Relaxed structures: P21/m Pt6Si5(001) on Fm-3m NaCl(110)

5 cells of Pt6Si5(001) on 5 of NaCl(110), with [120] along [1-11]; the film is strained by +4.4% and −3.9% in the plane and +0.0% along its normal. The learned potential PET-MAD placed the film on the substrate, for up to three pairs of terminations. DFT then relaxed up to 6 Å on each side of the interface, with the rest of the substrate held and the rest of the film rigid, and the same atoms of each slab alone.

The strained slab of P21/m Pt6Si5(001) alone (60 Pt and 50 Si atoms), relaxed in r2SCAN+rVV10:
110
Lattice="-7.8509 5.5514 0 -3.9255 -11.1029 0 0 0 28" pbc="T T F"
Si -4.939 -5.995 7.007
Si -7.324 3.492 7.046
Si -6.688 1.008 7.138
Si -3.876 -9.346 7.151
Pt -2.901 -7.14 7.413
Si -8.962 0.092 7.528
Si -2.234 1.127 7.53
Pt -4.474 0.327 7.554
Pt -3.39 -4.314 7.7
Si -4.096 -1.957 7.747
Pt -10.217 -5.537 7.801
Si -7.047 -6.682 7.925
Pt -5.064 3.041 7.86
Si -9.241 -3.422 7.983
Si -1.617 -2.396 8.019
Pt -7.839 -4.927 9.344
Pt -6.804 -8.672 9.428
Pt -5.492 -3.059 9.436
Pt -8.735 -1.57 9.401
Pt -2.392 -0.53 9.388
Pt -4.996 -6.298 9.529
Pt -6.494 0.353 9.534
Pt -4.138 -9.688 9.586
Pt -9.224 1.313 9.59
Pt -7.34 3.606 9.592
Si -5.359 2.321 10.23
Si -3.123 -7.665 10.319
Si -10.14 -5.495 10.325
Si -3.755 -4.415 10.301
Si -4.657 -1.003 10.25
Si -7.4 -3.173 10.984
Si -6.731 -6.553 11.089
Si -1.274 -2.147 11.062
Si -1.932 1.159 11.246
Si -8.139 0.026 11.29
Pt -8.465 -5.132 12.146
Pt -3.788 2.613 12.145
Pt -3.501 -9.56 12.22
Pt -4.295 -6.218 12.191
Pt -2.219 -4.065 12.233
Pt -5.125 -2.874 12.197
Pt -9.239 -1.926 12.186
Pt -2.99 -0.808 12.18
Pt -5.83 0.419 12.209
Pt -6.652 3.806 12.218
Si -5.38 -8.166 13.19
Si -6.165 -4.836 13.19
Si -6.95 -1.505 13.19
Si -0.669 -0.394 13.19
Si -7.735 1.826 13.19
Si -8.914 -7.023 14.027
Si -2.633 -5.912 14.027
Si -9.699 -3.692 14.027
Si -3.418 -2.582 14.027
Si -4.203 0.749 14.027
Pt -4.222 -9.619 14.851
Pt -7.025 -8.364 14.941
Pt -5.007 -6.288 14.851
Pt -7.81 -5.033 14.941
Pt -1.529 -3.922 14.941
Pt -5.792 -2.957 14.851
Pt -8.595 -1.702 14.941
Pt -2.314 -0.592 14.941
Pt -6.577 0.374 14.851
Pt -7.362 3.704 14.851
Si -4.367 -7.943 16.525
Pt -9.189 -7.037 16.52
Pt -2.909 -5.927 16.52
Si -11.433 -5.722 16.525
Si -5.152 -4.612 16.525
Pt -9.974 -3.706 16.52
Pt -3.694 -2.596 16.52
Si -5.937 -1.281 16.525
Pt -4.479 0.735 16.52
Si -6.722 2.05 16.525
Si -7.17 -8.355 17.327
Si -7.955 -5.024 17.327
Si -1.674 -3.914 17.327
Si -8.74 -1.693 17.327
Si -2.459 -0.583 17.327
Pt -5.23 -8.121 18.688
Pt -6.015 -4.79 18.688
Pt -6.801 -1.459 18.688
Pt -0.52 -0.349 18.688
Pt -7.586 1.872 18.688
Pt -8 -6.817 19.014
Si -4.036 -6.122 18.967
Si -11.102 -3.902 18.967
Pt -8.785 -3.486 19.014
Si -4.821 -2.792 18.967
Pt -2.504 -2.376 19.014
Pt -9.57 -0.155 19.014
Si -5.606 0.539 18.967
Pt -3.289 0.955 19.014
Si -6.391 3.87 18.967
Pt -3.052 -7.705 20.576
Pt -10.118 -5.484 20.576
Pt -3.837 -4.374 20.576
Pt -4.622 -1.043 20.576
Pt -5.407 2.288 20.576
Pt -5.063 -9.793 20.982
Si -7.01 -8.469 20.991
Pt -5.848 -6.462 20.982
Si -7.795 -5.138 20.991
Si -1.514 -4.027 20.991
Pt -6.633 -3.131 20.982
Si -8.58 -1.807 20.991
Si -2.299 -0.697 20.991
Pt -7.418 0.199 20.982
Pt -8.203 3.53 20.982
